Relaxed structures from a DFT study of an adlayer of N(CH3)3 on Mo(110)

They can include metastable forms and reference structures, such as a clean host or a free molecule. Learned potentials proposed many of the starting structures, and made any amorphous part.

A slab (C3H9Mo64N), relaxed in rev-vdW-DF2 with the first 32 atoms held:
77
Lattice="10.9074 0 0 -3.6358 10.2836 0 0 0 25" pbc="T T F"
Mo 0 0 6
Mo 2.727 0 6
Mo 5.454 0 6
Mo 8.181 0 6
Mo -0.909 2.571 6
Mo 1.818 2.571 6
Mo 4.545 2.571 6
Mo 7.272 2.571 6
Mo -1.818 5.142 6
Mo 0.909 5.142 6
Mo 3.636 5.142 6
Mo 6.363 5.142 6
Mo -2.727 7.713 6
Mo 0 7.713 6
Mo 2.727 7.713 6
Mo 5.454 7.713 6
Mo 0.909 1.285 8.226
Mo 3.636 1.285 8.226
Mo 6.363 1.285 8.226
Mo 9.089 1.285 8.226
Mo 0 3.856 8.226
Mo 2.727 3.856 8.226
Mo 5.454 3.856 8.226
Mo 8.181 3.856 8.226
Mo -0.909 6.427 8.226
Mo 1.818 6.427 8.226
Mo 4.545 6.427 8.226
Mo 7.272 6.427 8.226
Mo -1.818 8.998 8.226
Mo 0.909 8.998 8.226
Mo 3.636 8.998 8.226
Mo 6.363 8.998 8.226
Mo 0.004 0 10.461
Mo 2.729 0 10.459
Mo 8.179 0.001 10.459
Mo 1.819 2.571 10.463
Mo 4.546 2.569 10.459
Mo 7.27 2.574 10.46
Mo 9.997 2.569 10.465
Mo 0.91 5.143 10.465
Mo 3.637 5.139 10.462
Mo 6.362 5.143 10.459
Mo 9.087 5.144 10.462
Mo -2.728 7.712 10.459
Mo -0.003 7.714 10.46
Mo 2.727 7.714 10.46
Mo 5.436 7.725 10.477
Mo 1.835 10.271 10.469
Mo 0.919 1.285 12.602
Mo 3.631 1.29 12.596
Mo 6.378 1.286 12.584
Mo 9.096 1.306 12.586
Mo 2.73 3.847 12.602
Mo 0.002 3.854 12.602
Mo 5.453 3.851 12.6
Mo 8.172 3.865 12.603
Mo -0.921 6.432 12.604
Mo 1.798 6.411 12.582
Mo 4.546 6.412 12.58
Mo 7.284 6.421 12.603
Mo -1.815 9 12.601
Mo 0.912 8.983 12.585
Mo 6.377 9.006 12.575
Mo 3.621 9.009 12.753
H 4.668 6.966 15.193
N 3.754 8.885 15.157
H 2.875 6.959 15.326
H 5.869 9.081 15.264
H 8.592 0.337 15.379
H 1.653 9.038 15.422
H 6.167 0.311 15.47
C 3.793 7.481 15.629
C 4.967 9.563 15.676
C 2.57 9.537 15.769
H 3.885 7.45 16.732
H 5 9.489 16.78
H 2.629 9.467 16.872

A slab (C3H9Mo64N), relaxed in rev-vdW-DF2 with the first 32 atoms held:
77
Lattice="10.9074 0 0 -3.6358 10.2836 0 0 0 25" pbc="T T F"
Mo 0 0 6
Mo 2.727 0 6
Mo 5.454 0 6
Mo 8.181 0 6
Mo -0.909 2.571 6
Mo 1.818 2.571 6
Mo 4.545 2.571 6
Mo 7.272 2.571 6
Mo -1.818 5.142 6
Mo 0.909 5.142 6
Mo 3.636 5.142 6
Mo 6.363 5.142 6
Mo -2.727 7.713 6
Mo 0 7.713 6
Mo 2.727 7.713 6
Mo 5.454 7.713 6
Mo 0.909 1.285 8.226
Mo 3.636 1.285 8.226
Mo 6.363 1.285 8.226
Mo 9.089 1.285 8.226
Mo 0 3.856 8.226
Mo 2.727 3.856 8.226
Mo 5.454 3.856 8.226
Mo 8.181 3.856 8.226
Mo -0.909 6.427 8.226
Mo 1.818 6.427 8.226
Mo 4.545 6.427 8.226
Mo 7.272 6.427 8.226
Mo -1.818 8.998 8.226
Mo 0.909 8.998 8.226
Mo 3.636 8.998 8.226
Mo 6.363 8.998 8.226
Mo 0 0.001 10.463
Mo 2.728 0.001 10.465
Mo 8.18 0.002 10.459
Mo 1.815 2.571 10.462
Mo 4.546 2.571 10.46
Mo 7.254 2.583 10.469
Mo 9.996 2.571 10.459
Mo -1.815 5.141 10.46
Mo 0.91 5.142 10.459
Mo 3.653 5.129 10.477
Mo 6.364 5.141 10.459
Mo 0.003 7.711 10.462
Mo 2.727 7.712 10.459
Mo 5.453 7.716 10.461
Mo 8.179 7.711 10.465
Mo 1.82 10.281 10.46
Mo 0.899 1.285 12.602
Mo 3.627 1.262 12.582
Mo 6.348 1.284 12.584
Mo 9.096 1.282 12.596
Mo -0.004 3.854 12.6
Mo 2.712 3.852 12.579
Mo 8.177 3.871 12.583
Mo -0.898 6.422 12.603
Mo 1.807 6.436 12.604
Mo 4.546 6.444 12.575
Mo 7.289 6.441 12.585
Mo -1.82 8.999 12.602
Mo 0.918 8.989 12.604
Mo 3.636 9.002 12.601
Mo 6.359 9.008 12.601
Mo 5.469 3.847 12.753
N 5.317 3.934 15.157
H 3.198 4.099 15.206
H 3.835 2.422 15.335
H 4.741 5.979 15.256
H 6.216 2.029 15.429
H 6.507 5.679 15.372
H 7.353 3.408 15.463
C 3.995 3.466 15.637
C 5.516 5.311 15.67
C 6.355 3.066 15.769
H 3.94 3.541 16.741
H 5.435 5.32 16.775
H 6.274 3.103 16.873

A slab (C6H18Mo64N2), relaxed in rev-vdW-DF2 with the first 32 atoms held:
90
Lattice="10.9074 0 0 -3.6358 10.2836 0 0 0 25" pbc="T T F"
Mo 0 0 6
Mo 2.727 0 6
Mo 5.454 0 6
Mo 8.181 0 6
Mo -0.909 2.571 6
Mo 1.818 2.571 6
Mo 4.545 2.571 6
Mo 7.272 2.571 6
Mo -1.818 5.142 6
Mo 0.909 5.142 6
Mo 3.636 5.142 6
Mo 6.363 5.142 6
Mo -2.727 7.713 6
Mo 0 7.713 6
Mo 2.727 7.713 6
Mo 5.454 7.713 6
Mo 0.909 1.285 8.226
Mo 3.636 1.285 8.226
Mo 6.363 1.285 8.226
Mo 9.089 1.285 8.226
Mo 0 3.856 8.226
Mo 2.727 3.856 8.226
Mo 5.454 3.856 8.226
Mo 8.181 3.856 8.226
Mo -0.909 6.427 8.226
Mo 1.818 6.427 8.226
Mo 4.545 6.427 8.226
Mo 7.272 6.427 8.226
Mo -1.818 8.998 8.226
Mo 0.909 8.998 8.226
Mo 3.636 8.998 8.226
Mo 6.363 8.998 8.226
Mo 0.001 0.001 10.462
Mo 5.454 0.002 10.454
Mo 1.817 2.57 10.467
Mo 4.529 2.582 10.471
Mo 7.269 2.57 10.455
Mo 9.993 2.576 10.459
Mo -1.818 5.144 10.454
Mo 0.925 5.131 10.474
Mo 3.637 5.143 10.462
Mo 6.369 5.138 10.459
Mo -0.002 7.712 10.454
Mo 2.722 7.717 10.459
Mo 5.452 7.712 10.467
Mo 8.165 7.724 10.47
Mo -0.903 10.28 10.459
Mo 4.561 10.273 10.474
Mo 0.907 1.276 12.574
Mo 3.636 1.274 12.585
Mo 6.363 1.292 12.599
Mo 9.086 1.298 12.577
Mo -0.018 3.86 12.582
Mo 5.461 3.86 12.584
Mo 8.177 3.854 12.606
Mo -0.908 6.434 12.598
Mo 1.814 6.442 12.576
Mo 4.543 6.418 12.575
Mo 7.273 6.415 12.584
Mo -1.809 9.001 12.582
Mo 0.906 8.997 12.606
Mo 3.619 9.002 12.582
Mo 2.734 3.859 12.756
Mo 6.368 9 12.754
N 2.652 3.863 15.198
N 6.304 9.006 15.194
H 3.022 1.778 15.336
H 0.815 2.813 15.302
H 0.664 4.595 15.317
H 6.785 6.944 15.344
H 4.533 7.85 15.319
H 4.277 9.62 15.315
H 0.566 0.163 15.411
H 9.812 0.83 15.395
H 4.478 2.808 15.434
H 4.263 5.217 15.43
H 2.642 5.974 15.41
H -2.721 8.049 15.422
C 3.426 2.721 15.739
C 1.258 3.744 15.685
C 7.143 7.911 15.736
C 4.922 8.809 15.689
C 10.44 -0.001 15.753
C 3.22 5.108 15.765
H 3.358 2.705 16.845
H 1.238 3.735 16.793
H 7.083 7.898 16.843
H 4.907 8.813 16.798
H 3.186 5.072 16.873
H 6.776 10.251 16.861

A slab (C6H18Mo64N2), relaxed in rev-vdW-DF2 with the first 32 atoms held:
90
Lattice="10.9074 0 0 -3.6358 10.2836 0 0 0 25" pbc="T T F"
Mo 0 0 6
Mo 2.727 0 6
Mo 5.454 0 6
Mo 8.181 0 6
Mo -0.909 2.571 6
Mo 1.818 2.571 6
Mo 4.545 2.571 6
Mo 7.272 2.571 6
Mo -1.818 5.142 6
Mo 0.909 5.142 6
Mo 3.636 5.142 6
Mo 6.363 5.142 6
Mo -2.727 7.713 6
Mo 0 7.713 6
Mo 2.727 7.713 6
Mo 5.454 7.713 6
Mo 0.909 1.285 8.226
Mo 3.636 1.285 8.226
Mo 6.363 1.285 8.226
Mo 9.089 1.285 8.226
Mo 0 3.856 8.226
Mo 2.727 3.856 8.226
Mo 5.454 3.856 8.226
Mo 8.181 3.856 8.226
Mo -0.909 6.427 8.226
Mo 1.818 6.427 8.226
Mo 4.545 6.427 8.226
Mo 7.272 6.427 8.226
Mo -1.818 8.998 8.226
Mo 0.909 8.998 8.226
Mo 3.636 8.998 8.226
Mo 6.363 8.998 8.226
Mo 5.449 0.005 10.459
Mo 8.18 -0.001 10.467
Mo 10.892 0.011 10.471
Mo -0.908 2.572 10.462
Mo 1.824 2.568 10.459
Mo 4.546 2.573 10.454
Mo 7.288 2.56 10.474
Mo 0.908 5.141 10.467
Mo 6.361 5.141 10.454
Mo 9.085 5.147 10.459
Mo 3.621 5.153 10.471
Mo -2.726 7.715 10.454
Mo 0.016 7.701 10.474
Mo 2.728 7.714 10.462
Mo 5.46 7.71 10.459
Mo -0.911 10.282 10.454
Mo 0.918 1.288 12.582
Mo 3.633 1.283 12.606
Mo 6.346 1.288 12.583
Mo -0.002 3.847 12.575
Mo 2.728 3.844 12.585
Mo 5.455 3.863 12.599
Mo 8.177 3.87 12.577
Mo -0.925 6.429 12.583
Mo 4.554 6.43 12.582
Mo 7.269 6.425 12.606
Mo -1.816 9.005 12.598
Mo 0.906 9.011 12.577
Mo 3.635 8.989 12.576
Mo 6.363 8.986 12.585
Mo 9.097 1.288 12.758
Mo 1.824 6.431 12.758
N 9.036 1.291 15.203
N 1.764 6.425 15.203
H 7.203 0.234 15.321
H 7.046 2.015 15.33
H 2.062 4.329 15.331
H -0.108 5.436 15.313
H -0.197 7.222 15.338
H 5.771 9.49 15.341
H -0.043 0.236 15.429
H -0.262 2.648 15.422
H 9.022 3.401 15.414
H 3.554 5.306 15.425
H 3.42 7.724 15.428
H 1.824 8.533 15.422
C 9.814 0.15 15.74
C 7.646 1.168 15.698
C 2.501 5.256 15.735
C 0.37 6.35 15.697
C 9.606 2.537 15.766
C 2.377 7.648 15.771
H 9.751 0.135 16.847
H 7.632 1.163 16.806
H 2.438 5.237 16.842
H 0.356 6.335 16.806
H 9.58 2.5 16.874
H 2.351 7.608 16.879

A slab (C6H18Mo64N2), relaxed in rev-vdW-DF2 with the first 32 atoms held:
90
Lattice="10.9074 0 0 -3.6358 10.2836 0 0 0 25" pbc="T T F"
Mo 0 0 6
Mo 2.727 0 6
Mo 5.454 0 6
Mo 8.181 0 6
Mo -0.909 2.571 6
Mo 1.818 2.571 6
Mo 4.545 2.571 6
Mo 7.272 2.571 6
Mo -1.818 5.142 6
Mo 0.909 5.142 6
Mo 3.636 5.142 6
Mo 6.363 5.142 6
Mo -2.727 7.713 6
Mo 0 7.713 6
Mo 2.727 7.713 6
Mo 5.454 7.713 6
Mo 0.909 1.285 8.226
Mo 3.636 1.285 8.226
Mo 6.363 1.285 8.226
Mo 9.089 1.285 8.226
Mo 0 3.856 8.226
Mo 2.727 3.856 8.226
Mo 5.454 3.856 8.226
Mo 8.181 3.856 8.226
Mo -0.909 6.427 8.226
Mo 1.818 6.427 8.226
Mo 4.545 6.427 8.226
Mo 7.272 6.427 8.226
Mo -1.818 8.998 8.226
Mo 0.909 8.998 8.226
Mo 3.636 8.998 8.226
Mo 6.363 8.998 8.226
Mo 0.002 0.001 10.463
Mo 5.454 0.002 10.454
Mo 1.817 2.57 10.467
Mo 4.53 2.582 10.471
Mo 7.269 2.57 10.455
Mo 9.994 2.576 10.459
Mo -1.817 5.144 10.454
Mo 0.925 5.13 10.474
Mo 3.638 5.143 10.462
Mo 6.369 5.139 10.459
Mo -0.002 7.711 10.454
Mo 2.722 7.717 10.459
Mo 5.453 7.711 10.467
Mo 8.166 7.724 10.47
Mo -0.903 10.28 10.459
Mo 4.561 10.273 10.475
Mo 0.909 1.276 12.573
Mo 3.637 1.272 12.585
Mo 6.363 1.291 12.601
Mo 9.084 1.301 12.576
Mo -0.016 3.858 12.583
Mo 5.463 3.859 12.583
Mo 8.177 3.856 12.606
Mo -0.909 6.434 12.598
Mo 1.815 6.44 12.576
Mo 4.545 6.418 12.576
Mo 7.271 6.417 12.585
Mo -1.811 9.002 12.584
Mo 0.906 8.996 12.606
Mo 3.618 9.002 12.582
Mo 2.732 3.859 12.758
Mo 6.373 8.998 12.757
N 2.663 3.851 15.202
N 6.291 9.032 15.199
H 2.984 1.758 15.333
H 0.802 2.841 15.303
H 0.692 4.625 15.328
H 4.58 7.792 15.337
H 4.235 9.548 15.299
H 0.481 0.262 15.408
H 9.697 0.852 15.374
H 4.465 2.753 15.431
H 4.303 5.168 15.436
H 2.698 5.959 15.421
H 6.87 6.999 15.379
H -2.692 8.171 15.446
C 10.362 0.055 15.744
C 3.412 2.69 15.738
C 1.267 3.759 15.69
C 4.918 8.776 15.69
C 3.259 5.08 15.773
C 7.179 7.987 15.759
H 3.344 2.672 16.844
H 1.248 3.743 16.799
H 4.896 8.801 16.799
H 10.328 0.035 16.852
H 3.226 5.041 16.881
H 7.115 7.988 16.866

A slab (C6H18Mo64N2), relaxed in rev-vdW-DF2 with the first 32 atoms held:
90
Lattice="10.9074 0 0 -3.6358 10.2836 0 0 0 25" pbc="T T F"
Mo 0 0 6
Mo 2.727 0 6
Mo 5.454 0 6
Mo 8.181 0 6
Mo -0.909 2.571 6
Mo 1.818 2.571 6
Mo 4.545 2.571 6
Mo 7.272 2.571 6
Mo -1.818 5.142 6
Mo 0.909 5.142 6
Mo 3.636 5.142 6
Mo 6.363 5.142 6
Mo -2.727 7.713 6
Mo 0 7.713 6
Mo 2.727 7.713 6
Mo 5.454 7.713 6
Mo 0.909 1.285 8.226
Mo 3.636 1.285 8.226
Mo 6.363 1.285 8.226
Mo 9.089 1.285 8.226
Mo 0 3.856 8.226
Mo 2.727 3.856 8.226
Mo 5.454 3.856 8.226
Mo 8.181 3.856 8.226
Mo -0.909 6.427 8.226
Mo 1.818 6.427 8.226
Mo 4.545 6.427 8.226
Mo 7.272 6.427 8.226
Mo -1.818 8.998 8.226
Mo 0.909 8.998 8.226
Mo 3.636 8.998 8.226
Mo 6.363 8.998 8.226
Mo 0.001 0.001 10.462
Mo 5.454 0.002 10.454
Mo 1.817 2.57 10.467
Mo 4.53 2.582 10.471
Mo 7.27 2.57 10.455
Mo 9.994 2.576 10.459
Mo -1.817 5.144 10.454
Mo 0.925 5.13 10.474
Mo 3.637 5.143 10.462
Mo 6.369 5.138 10.459
Mo -0.002 7.711 10.454
Mo 2.722 7.717 10.459
Mo 5.453 7.712 10.467
Mo 8.166 7.724 10.47
Mo -0.903 10.28 10.459
Mo 4.561 10.272 10.474
Mo 0.908 1.275 12.574
Mo 3.637 1.273 12.585
Mo 6.364 1.291 12.6
Mo 9.085 1.299 12.577
Mo -0.016 3.858 12.582
Mo 5.462 3.859 12.583
Mo 8.177 3.855 12.606
Mo -0.908 6.433 12.598
Mo 1.815 6.44 12.576
Mo 4.544 6.418 12.576
Mo 7.272 6.415 12.585
Mo -1.81 9.001 12.583
Mo 0.906 8.996 12.606
Mo 3.619 9.001 12.582
Mo 2.733 3.858 12.758
Mo 6.369 8.999 12.757
N 2.662 3.852 15.204
N 6.298 9.01 15.2
H 2.97 1.756 15.334
H 0.794 2.853 15.308
H 0.696 4.639 15.328
H 4.538 7.837 15.328
H 4.263 9.605 15.314
H 0.545 0.182 15.418
H 9.786 0.834 15.398
H 4.457 2.742 15.435
H 4.311 5.159 15.436
H 2.71 5.96 15.425
H 6.797 6.954 15.357
H -2.719 8.072 15.435
C 3.403 2.686 15.74
C 1.266 3.771 15.692
C 7.145 7.924 15.747
C 4.916 8.802 15.693
C 10.42 0.01 15.758
C 3.267 5.077 15.776
H 3.333 2.667 16.847
H 1.247 3.758 16.801
H 4.899 8.811 16.802
H 3.237 5.037 16.883
H 7.083 7.915 16.854
H 6.755 10.263 16.866

A slab (C9H27Mo64N3), relaxed in rev-vdW-DF2 with the first 32 atoms held:
103
Lattice="10.9074 0 0 -3.6358 10.2836 0 0 0 25" pbc="T T F"
Mo 0 0 6
Mo 2.727 0 6
Mo 5.454 0 6
Mo 8.181 0 6
Mo -0.909 2.571 6
Mo 1.818 2.571 6
Mo 4.545 2.571 6
Mo 7.272 2.571 6
Mo -1.818 5.142 6
Mo 0.909 5.142 6
Mo 3.636 5.142 6
Mo 6.363 5.142 6
Mo -2.727 7.713 6
Mo 0 7.713 6
Mo 2.727 7.713 6
Mo 5.454 7.713 6
Mo 0.909 1.285 8.226
Mo 3.636 1.285 8.226
Mo 6.363 1.285 8.226
Mo 9.089 1.285 8.226
Mo 0 3.856 8.226
Mo 2.727 3.856 8.226
Mo 5.454 3.856 8.226
Mo 8.181 3.856 8.226
Mo -0.909 6.427 8.226
Mo 1.818 6.427 8.226
Mo 4.545 6.427 8.226
Mo 7.272 6.427 8.226
Mo -1.818 8.998 8.226
Mo 0.909 8.998 8.226
Mo 3.636 8.998 8.226
Mo 6.363 8.998 8.226
Mo 3.639 5.144 10.449
Mo 5.452 7.71 10.447
Mo 2.716 -0.001 10.466
Mo 8.192 0 10.466
Mo 10.907 -0.001 10.488
Mo -0.905 2.559 10.468
Mo 1.822 2.576 10.451
Mo 4.539 2.569 10.452
Mo 7.285 2.563 10.475
Mo 0.909 5.135 10.45
Mo 9.086 5.144 10.459
Mo 6.342 5.16 10.461
Mo -2.731 7.723 10.466
Mo -0.014 7.723 10.475
Mo 2.751 7.699 10.467
Mo 1.819 10.282 10.462
Mo 0.914 1.291 12.608
Mo 3.624 1.305 12.586
Mo 6.348 1.284 12.567
Mo 2.718 3.834 12.598
Mo 0.03 3.852 12.574
Mo 5.417 3.858 12.571
Mo 8.177 3.882 12.562
Mo -0.904 6.412 12.568
Mo 1.824 6.407 12.564
Mo 7.229 6.452 12.566
Mo 0.927 9.008 12.568
Mo 3.663 8.976 12.566
Mo 6.369 9.009 12.6
Mo 9.098 1.296 12.759
Mo 4.537 6.402 12.773
Mo -1.811 9 12.76
H 7.835 3.739 14.892
H 6.495 1.749 15.032
H -0.467 6.693 14.981
H 0.83 8.726 15.012
N 8.612 1.781 15.182
H 9.609 3.65 15.249
N -1.285 8.642 15.188
H 2.27 6.158 15.319
N 4.382 6.329 15.252
H -2.24 6.758 15.3
H 3.658 0.016 15.359
H 7.264 0.165 15.391
H 3.153 4.606 15.367
H 5.549 4.578 15.443
H 3.487 8.229 15.4
C 8.625 3.223 15.486
H 6.472 6.106 15.475
C -1.271 7.212 15.547
H 5.272 8.229 15.455
C 7.304 1.24 15.598
C 0.013 9.224 15.578
H 1.298 0.095 15.716
H -0.268 1.559 15.683
C 3.159 5.647 15.723
H 7.595 8.88 15.676
H 9.668 0.062 15.765
C 5.547 5.615 15.813
C 4.37 7.701 15.793
C 9.669 1.137 15.978
C -2.344 9.31 15.962
H 8.389 3.399 16.558
H -1.059 7.082 16.63
H 7.131 1.426 16.68
H 0.203 9.057 16.66
H 3.118 5.66 16.833
H 5.502 5.618 16.922
H 4.328 7.682 16.903
H 9.498 1.306 17.062
H -2.176 9.171 17.051

A slab (C9H27Mo64N3), relaxed in rev-vdW-DF2 with the first 32 atoms held:
103
Lattice="10.9074 0 0 -3.6358 10.2836 0 0 0 25" pbc="T T F"
Mo 0 0 6
Mo 2.727 0 6
Mo 5.454 0 6
Mo 8.181 0 6
Mo -0.909 2.571 6
Mo 1.818 2.571 6
Mo 4.545 2.571 6
Mo 7.272 2.571 6
Mo -1.818 5.142 6
Mo 0.909 5.142 6
Mo 3.636 5.142 6
Mo 6.363 5.142 6
Mo -2.727 7.713 6
Mo 0 7.713 6
Mo 2.727 7.713 6
Mo 5.454 7.713 6
Mo 0.909 1.285 8.226
Mo 3.636 1.285 8.226
Mo 6.363 1.285 8.226
Mo 9.089 1.285 8.226
Mo 0 3.856 8.226
Mo 2.727 3.856 8.226
Mo 5.454 3.856 8.226
Mo 8.181 3.856 8.226
Mo -0.909 6.427 8.226
Mo 1.818 6.427 8.226
Mo 4.545 6.427 8.226
Mo 7.272 6.427 8.226
Mo -1.818 8.998 8.226
Mo 0.909 8.998 8.226
Mo 3.636 8.998 8.226
Mo 6.363 8.998 8.226
Mo 4.54 2.567 10.45
Mo 5.45 7.708 10.45
Mo 2.718 -0.001 10.466
Mo 1.823 2.577 10.453
Mo 7.286 2.559 10.464
Mo 9.999 2.561 10.465
Mo 0.907 5.135 10.454
Mo 3.636 5.146 10.452
Mo 9.086 5.144 10.46
Mo 6.343 5.16 10.466
Mo -2.731 7.723 10.466
Mo -0.017 7.724 10.473
Mo 2.752 7.702 10.464
Mo -3.636 10.282 10.49
Mo 1.821 10.282 10.458
Mo 4.556 10.282 10.463
Mo 0.932 1.28 12.592
Mo 3.633 1.31 12.581
Mo 6.364 1.276 12.566
Mo 2.705 3.842 12.59
Mo 5.438 3.842 12.557
Mo 0.011 3.86 12.585
Mo 8.192 3.868 12.567
Mo -0.912 6.413 12.569
Mo 1.828 6.395 12.572
Mo 7.242 6.438 12.568
Mo 0.93 9.009 12.563
Mo 3.67 8.984 12.576
Mo 6.379 9.005 12.591
Mo 9.074 1.321 12.77
Mo 4.515 6.409 12.765
Mo -1.809 9.005 12.771
H 0.865 8.576 14.932
H -0.612 6.691 15.067
H 7.987 3.578 15.214
N 4.481 6.198 15.241
N -1.235 8.714 15.206
N 8.887 1.657 15.257
H 6.84 2.213 15.318
H 4.994 4.14 15.293
H 3.241 4.482 15.334
H 0.242 10.234 15.28
H 0.084 1.565 15.446
H -0.589 3.207 15.389
H 6.564 5.947 15.402
H 2.444 6.721 15.44
H -2.357 6.932 15.409
H 6.005 7.641 15.458
H 3.576 8.098 15.467
C 0.131 9.169 15.522
H 3.999 10.276 15.545
C -1.349 7.304 15.624
H 5.74 9.912 15.574
H 1.599 0.296 15.735
C 7.815 2.585 15.667
C 4.225 4.817 15.698
C -0.748 2.192 15.784
C 5.783 6.619 15.792
C 3.425 7.064 15.805
H -3.203 9.226 15.757
C 8.614 0.353 15.89
C -2.176 9.524 16
H 0.36 9.004 16.597
H -1.13 7.201 16.708
H 7.804 2.691 16.773
H 4.245 4.772 16.808
H -0.775 2.225 16.893
H 5.771 6.57 16.901
H 3.445 7.021 16.915
H 8.616 0.448 16.996
H -1.989 9.384 17.085

A slab (C9H27Mo64N3), relaxed in rev-vdW-DF2 with the first 32 atoms held:
103
Lattice="10.9074 0 0 -3.6358 10.2836 0 0 0 25" pbc="T T F"
Mo 0 0 6
Mo 2.727 0 6
Mo 5.454 0 6
Mo 8.181 0 6
Mo -0.909 2.571 6
Mo 1.818 2.571 6
Mo 4.545 2.571 6
Mo 7.272 2.571 6
Mo -1.818 5.142 6
Mo 0.909 5.142 6
Mo 3.636 5.142 6
Mo 6.363 5.142 6
Mo -2.727 7.713 6
Mo 0 7.713 6
Mo 2.727 7.713 6
Mo 5.454 7.713 6
Mo 0.909 1.285 8.226
Mo 3.636 1.285 8.226
Mo 6.363 1.285 8.226
Mo 9.089 1.285 8.226
Mo 0 3.856 8.226
Mo 2.727 3.856 8.226
Mo 5.454 3.856 8.226
Mo 8.181 3.856 8.226
Mo -0.909 6.427 8.226
Mo 1.818 6.427 8.226
Mo 4.545 6.427 8.226
Mo 7.272 6.427 8.226
Mo -1.818 8.998 8.226
Mo 0.909 8.998 8.226
Mo 3.636 8.998 8.226
Mo 6.363 8.998 8.226
Mo 0.003 0.003 10.45
Mo 1.816 2.568 10.446
Mo 2.707 0.019 10.461
Mo 5.45 0.002 10.459
Mo -0.885 2.557 10.467
Mo 4.54 2.582 10.465
Mo 7.258 2.581 10.476
Mo -1.816 5.14 10.463
Mo 0.92 5.142 10.466
Mo 3.634 5.141 10.488
Mo 6.352 5.141 10.467
Mo 0.013 7.703 10.474
Mo 2.731 7.702 10.467
Mo 5.457 7.717 10.451
Mo 8.175 7.711 10.452
Mo 4.545 10.277 10.451
Mo 3.595 1.311 12.567
Mo 6.366 1.269 12.566
Mo 9.093 1.263 12.567
Mo 0.028 3.83 12.565
Mo 2.733 3.865 12.6
Mo 8.199 3.865 12.571
Mo -0.925 6.425 12.567
Mo 4.546 6.434 12.608
Mo 7.259 6.449 12.584
Mo -1.855 9 12.569
Mo 0.908 9.024 12.559
Mo 3.664 8.993 12.578
Mo 6.352 8.974 12.596
Mo 0.902 1.262 12.773
Mo 5.462 3.859 12.759
Mo 1.823 6.437 12.759
H 0.597 8.889 14.911
H 6.691 1.536 15.028
H 8.112 3.493 14.977
H -0.81 6.945 14.991
N 5.998 3.538 15.188
N 1.304 6.904 15.181
N 0.758 1.156 15.252
H 9.55 1.259 15.309
H 7.402 5.119 15.314
H -0.102 5.331 15.349
H 2.36 8.738 15.284
H 4.93 1.72 15.354
H 0.124 3.155 15.446
H -1.946 9.547 15.395
H 6.588 9.888 15.355
H 2.801 0.658 15.477
H 1.893 2.916 15.481
C 7.334 4.047 15.547
C 1.361 8.339 15.507
C 5.927 2.119 15.585
C -0.028 6.403 15.566
C 10.363 0.634 15.715
H 3.999 3.912 15.701
H 5.058 5.351 15.678
H 3.312 6.601 15.715
C 1.818 0.282 15.796
C 0.931 2.506 15.82
H 2.287 5.139 15.752
C 4.995 4.291 15.958
C 2.323 6.209 15.985
H 7.535 3.886 16.629
H -0.218 6.585 16.646
H 1.12 8.507 16.579
H 6.138 2.007 16.671
H 10.317 0.649 16.824
H 1.763 0.256 16.904
H 0.896 2.469 16.929
H 5.174 4.176 17.049
H 2.138 6.365 17.069

A slab (C9H27Mo64N3), relaxed in rev-vdW-DF2 with the first 32 atoms held:
103
Lattice="10.9074 0 0 -3.6358 10.2836 0 0 0 25" pbc="T T F"
Mo 0 0 6
Mo 2.727 0 6
Mo 5.454 0 6
Mo 8.181 0 6
Mo -0.909 2.571 6
Mo 1.818 2.571 6
Mo 4.545 2.571 6
Mo 7.272 2.571 6
Mo -1.818 5.142 6
Mo 0.909 5.142 6
Mo 3.636 5.142 6
Mo 6.363 5.142 6
Mo -2.727 7.713 6
Mo 0 7.713 6
Mo 2.727 7.713 6
Mo 5.454 7.713 6
Mo 0.909 1.285 8.226
Mo 3.636 1.285 8.226
Mo 6.363 1.285 8.226
Mo 9.089 1.285 8.226
Mo 0 3.856 8.226
Mo 2.727 3.856 8.226
Mo 5.454 3.856 8.226
Mo 8.181 3.856 8.226
Mo -0.909 6.427 8.226
Mo 1.818 6.427 8.226
Mo 4.545 6.427 8.226
Mo 7.272 6.427 8.226
Mo -1.818 8.998 8.226
Mo 0.909 8.998 8.226
Mo 3.636 8.998 8.226
Mo 6.363 8.998 8.226
Mo 1.825 2.573 10.45
Mo -2.725 7.716 10.447
Mo -0.909 10.28 10.449
Mo 5.454 0.006 10.452
Mo 8.182 -0.001 10.462
Mo 4.542 2.565 10.451
Mo 7.269 2.582 10.465
Mo 9.984 2.582 10.475
Mo 0.906 5.144 10.459
Mo 3.648 5.142 10.468
Mo 6.364 5.143 10.487
Mo 9.078 5.142 10.467
Mo -0.024 7.726 10.461
Mo 2.739 7.702 10.475
Mo 5.458 7.702 10.466
Mo -3.615 10.265 10.466
Mo 0.931 1.285 12.562
Mo 3.654 1.301 12.599
Mo 6.342 1.29 12.588
Mo 9.085 1.266 12.566
Mo 2.742 3.829 12.573
Mo 5.453 3.85 12.609
Mo 0.017 3.855 12.569
Mo 1.794 6.424 12.562
Mo 7.264 6.417 12.599
Mo -0.946 6.462 12.565
Mo 0.896 9.033 12.571
Mo 3.632 9.012 12.568
Mo 6.392 8.98 12.567
Mo 8.182 3.851 12.761
Mo 4.538 6.415 12.76
Mo -1.796 9.015 12.774
H 1.821 6.795 14.893
H 9.265 1.445 15.033
H -0.09 3.281 14.95
H 3.269 8.709 15.052
N 8.718 3.491 15.187
H 2.48 5.145 15.24
N 3.925 6.694 15.184
H 1.457 0.977 15.334
H -0.669 4.961 15.257
N -1.794 9.178 15.252
H 3.185 0.529 15.381
H 7.527 1.75 15.392
H 7.509 7.822 15.437
H 5.017 8.492 15.407
H 7.043 9.546 15.379
C -0.814 3.904 15.52
C 2.565 6.213 15.484
H -1.038 7.217 15.464
H 0.197 8.505 15.466
C 8.553 2.083 15.598
C 4.012 8.104 15.611
C 2.18 0.25 15.734
H 4.794 4.844 15.666
H 7.888 5.362 15.659
H 6.758 3.979 15.752
H 5.893 6.249 15.766
C -0.81 8.233 15.818
C 7.78 8.831 15.779
C 7.78 4.313 15.968
C 4.877 5.896 15.973
H -0.607 3.753 16.601
H 2.321 6.372 16.557
H 8.78 1.967 16.68
H 3.782 8.197 16.695
H 2.155 0.277 16.844
H -0.843 8.262 16.927
H -3.132 8.875 16.889
H 7.988 4.216 17.055
H 4.659 5.991 17.058
